Relaxed structures: Fm-3m Co(100) on Fd-3m C(100)

1 cell of Co(100) on 1 of C(100), with [01-1] along [011]; the film is strained by +1.6% and +1.6% in the plane and −1.8% along its normal. The learned potential PET-MAD placed the film on the substrate, for up to three pairs of terminations. DFT then relaxed up to 6 Å on each side of the interface, with the rest of the substrate held and the rest of the film rigid, and the same atoms of each slab alone.

The interface (C16Co7H2), relaxed in r2SCAN+rVV10:
25
Lattice="2.5165 0 0 0 2.5165 0 0 0 40.32" pbc="T T F"
H 2.271 1.26 7.157
H 1.155 1.256 7.923
C 0.148 1.259 8.175
C 2.511 0.001 9.009
C 1.256 0 9.909
C 1.259 1.258 10.792
C 0 1.258 11.68
C 0 0 12.566
C 1.258 0 13.455
C 1.258 1.258 14.345
C 0 1.258 15.235
C 0 0 16.124
C 1.258 0 17.014
C 1.258 1.258 17.899
C 2.516 1.258 18.789
C 2.516 2.516 19.67
C 1.258 2.516 20.581
C 1.258 1.258 21.422
Co 2.516 1.257 22.938
Co 1.257 2.515 24.625
Co 2.515 1.257 26.32
Co 1.257 2.515 28.04
Co 2.515 1.257 29.76
Co 1.257 2.515 31.48
Co 2.515 1.257 33.2

The slab of Fd-3m C(100) alone (C16H2), relaxed in r2SCAN+rVV10:
18
Lattice="2.5165 0 0 0 2.5165 0 0 0 28" pbc="T T F"
H 2.271 1.26 6.901
H 1.155 1.256 7.667
C 0.148 1.259 7.918
C 2.511 0.001 8.753
C 1.256 0 9.652
C 1.259 1.258 10.536
C 0 1.258 11.424
C 0 0 12.31
C 1.258 0 13.199
C 1.258 1.258 14.089
C 0 1.258 14.979
C 0 0 15.868
C 1.258 0 16.758
C 1.258 1.258 17.647
C 2.516 1.258 18.54
C 2.516 0 19.419
C 1.258 2.516 20.344
C 1.258 1.258 21.131

The strained slab of Fm-3m Co(100) alone (Co7), relaxed in r2SCAN+rVV10:
7
Lattice="2.5165 0 0 0 2.5165 0 0 0 24" pbc="T T F"
Co 2.515 1.256 6.864
Co 1.257 2.515 8.544
Co 2.515 1.256 10.276
Co 1.257 2.515 12
Co 2.515 1.256 13.72
Co 1.257 2.515 15.44
Co 2.515 1.256 17.16
